Relaxed surfaces of Ba3GeO5 (P4/ncc)

Miller indices refer to the conventional cell with roughly a = 7.4 Å, c = 11.4 Å. A slab's termination, or an adsorbate's site, needn't be the most stable one. Unless it was free, the lattice is the bulk crystal's, which may come from another functional.

A (101) slab (24 Ba, 8 Ge and 40 O atoms), relaxed in r2SCAN with the first 38 atoms held:
72
Lattice="7.3398 0 0 0 13.7895 0 0 0 28.1552" pbc="T T F"
O 0.996 11.182 10.935
O 6.343 8.583 11.007
O 1.835 6.685 11.128
O 2.948 1.543 11.239
Ba 6.856 5.716 12.114
Ba 3.186 12.611 12.114
O 0.996 3.518 12.157
O 4.392 10.267 12.39
Ge 1.835 2.011 12.524
Ba 5.505 2.018 12.529
Ba 1.835 8.899 12.52
Ge 5.505 8.906 12.524
O 0.722 0.65 12.659
Ba 3.186 5.201 12.934
O 4.666 7.399 12.891
Ba 6.856 12.096 12.934
O 6.618 9.375 13.809
O 5.505 4.232 13.92
O 2.673 2.334 14.042
O 4.666 13.525 14.114
O 1.835 11.627 14.235
O 0.722 6.484 14.346
Ba 0.484 3.763 15.221
Ba 4.154 10.657 15.221
O 2.673 8.46 15.264
O 6.618 1.419 15.496
Ba 1.835 0.051 15.626
Ge 5.505 0.058 15.631
Ge 1.835 6.953 15.631
Ba 5.505 6.96 15.636
O 2.948 5.591 15.766
Ba 4.154 3.248 16.041
Ba 0.484 10.142 16.041
O 6.343 12.34 15.998
O 4.392 0.526 16.916
O 5.505 9.173 17.027
O 0.996 7.275 17.148
O 6.343 4.677 17.221
O 1.822 1.621 8.404
O 0.346 10.322 8.396
O 3.936 4.665 8.486
Ba 4.011 0.805 8.812
Ba 0.518 7.735 9.098
O 2.804 12.132 9.078
Ba 1.575 3.781 9.325
O 6.608 5.44 9.26
Ge 5.331 4.183 9.434
Ge 1.739 10.76 9.377
O 5.994 2.556 9.46
O 2.747 9.283 9.563
Ba 5.318 10.839 9.603
Ba 0.468 0.185 9.746
Ba 4.034 7.009 9.907
O 5.484 13.031 10.676
O 4.723 4.532 11.075
O 2.616 11.327 17.08
O 1.856 2.828 17.479
Ba 3.306 8.849 18.248
Ba 6.872 1.884 18.409
Ba 2.022 5.019 18.552
O 4.592 6.576 18.592
Ge 2.009 11.675 18.722
O 1.346 13.303 18.695
Ge 5.6 5.099 18.779
Ba 5.765 12.078 18.83
O 0.732 10.418 18.895
O 4.536 3.727 19.077
Ba 6.822 8.124 19.058
Ba 3.329 1.264 19.343
O 3.404 11.193 19.669
O 5.518 0.448 19.751
O 6.994 5.536 19.76

A (101) slab with H added as an adsorbate (24 Ba, 8 Ge, 1 H and 40 O atoms), relaxed in r2SCAN with the first 51 atoms held:
73
Lattice="7.3398 0 0 0 13.7895 0 0 0 28.1552" pbc="T T F"
O 0.346 10.322 7.146
O 1.822 1.621 7.154
O 3.936 4.665 7.236
Ba 4.011 0.805 7.562
Ba 0.518 7.735 7.848
O 2.804 12.132 7.828
O 6.608 5.44 8.01
Ba 1.575 3.781 8.075
Ge 1.739 10.76 8.127
O 5.994 2.556 8.21
Ge 5.331 4.183 8.184
O 2.747 9.283 8.313
Ba 5.318 10.839 8.353
Ba 0.468 0.185 8.496
Ba 4.034 7.009 8.657
O 5.484 13.031 9.426
O 0.996 11.182 9.685
O 4.723 4.532 9.825
O 6.343 8.583 9.757
O 1.835 6.685 9.878
O 2.948 1.543 9.989
O 0.996 3.518 10.907
Ba 6.856 5.716 10.864
Ba 3.186 12.611 10.864
O 4.392 10.267 11.14
Ge 1.835 2.011 11.274
Ba 5.505 2.018 11.279
Ba 1.835 8.899 11.27
Ge 5.505 8.906 11.274
O 0.722 0.65 11.409
O 4.666 7.399 11.641
Ba 3.186 5.201 11.684
Ba 6.856 12.096 11.684
O 6.618 9.375 12.559
O 5.505 4.232 12.67
O 2.673 2.334 12.792
O 4.666 13.525 12.864
O 1.835 11.627 12.985
O 0.722 6.484 13.096
Ba 0.484 3.763 13.971
O 2.673 8.46 14.014
Ba 4.154 10.657 13.971
O 6.618 1.419 14.246
Ba 1.835 0.051 14.376
Ge 5.505 0.058 14.381
Ge 1.835 6.953 14.381
Ba 5.505 6.96 14.386
O 2.948 5.591 14.516
O 6.343 12.34 14.748
Ba 4.154 3.248 14.791
Ba 0.484 10.142 14.791
O 4.435 0.51 15.724
O 6.243 4.672 15.725
O 1.06 7.325 15.941
O 2.718 11.3 15.923
O 5.463 9.315 16.037
O 1.799 2.802 16.314
O 1.05 13.436 17.016
Ba 6.892 1.909 17.064
Ba 3.262 8.824 17.071
O 4.642 6.54 17.187
Ba 2.112 5.071 17.351
Ge 5.62 5.057 17.356
Ge 1.899 11.915 17.395
Ba 5.657 11.983 17.423
O 4.586 3.652 17.662
O 0.747 10.585 17.675
Ba 3.237 1.173 18.006
Ba 6.828 8.108 17.996
O 7.028 5.401 18.328
O 3.219 12.297 18.456
O 5.677 0.489 18.822
H 5.729 0.282 19.758

A (101) slab (24 Ba, 8 Ge and 40 O atoms), relaxed in r2SCAN with the first 51 atoms held:
72
Lattice="7.3398 0 0 0 13.7895 0 0 0 28.1552" pbc="T T F"
O 0.346 10.322 7.146
O 1.822 1.621 7.154
O 3.936 4.665 7.236
Ba 4.011 0.805 7.562
Ba 0.518 7.735 7.848
O 2.804 12.132 7.828
O 6.608 5.44 8.01
Ba 1.575 3.781 8.075
Ge 1.739 10.76 8.127
O 5.994 2.556 8.21
Ge 5.331 4.183 8.184
O 2.747 9.283 8.313
Ba 5.318 10.839 8.353
Ba 0.468 0.185 8.496
Ba 4.034 7.009 8.657
O 5.484 13.031 9.426
O 0.996 11.182 9.685
O 4.723 4.532 9.825
O 6.343 8.583 9.757
O 1.835 6.685 9.878
O 2.948 1.543 9.989
O 0.996 3.518 10.907
Ba 6.856 5.716 10.864
Ba 3.186 12.611 10.864
O 4.392 10.267 11.14
Ge 1.835 2.011 11.274
Ba 5.505 2.018 11.279
Ba 1.835 8.899 11.27
Ge 5.505 8.906 11.274
O 0.722 0.65 11.409
O 4.666 7.399 11.641
Ba 3.186 5.201 11.684
Ba 6.856 12.096 11.684
O 6.618 9.375 12.559
O 5.505 4.232 12.67
O 2.673 2.334 12.792
O 4.666 13.525 12.864
O 1.835 11.627 12.985
O 0.722 6.484 13.096
Ba 0.484 3.763 13.971
O 2.673 8.46 14.014
Ba 4.154 10.657 13.971
O 6.618 1.419 14.246
Ba 1.835 0.051 14.376
Ge 5.505 0.058 14.381
Ge 1.835 6.953 14.381
Ba 5.505 6.96 14.386
O 2.948 5.591 14.516
O 6.343 12.34 14.748
Ba 4.154 3.248 14.791
Ba 0.484 10.142 14.791
O 4.334 0.537 15.61
O 6.213 4.773 15.764
O 2.615 11.289 15.84
O 1.081 7.311 15.954
O 5.463 9.155 15.972
O 1.836 2.845 16.239
Ba 3.282 8.83 17.077
Ba 6.89 1.855 17.181
Ba 2.11 5.017 17.306
Ge 5.626 5.063 17.424
O 4.599 6.531 17.413
O 1.327 13.301 17.401
Ge 1.989 11.673 17.47
Ba 5.75 12.017 17.579
O 4.62 3.646 17.722
O 0.716 10.417 17.656
Ba 6.838 8.086 17.836
Ba 3.334 1.225 18.057
O 7.062 5.404 18.373
O 5.514 0.406 18.476
O 3.371 11.236 18.451
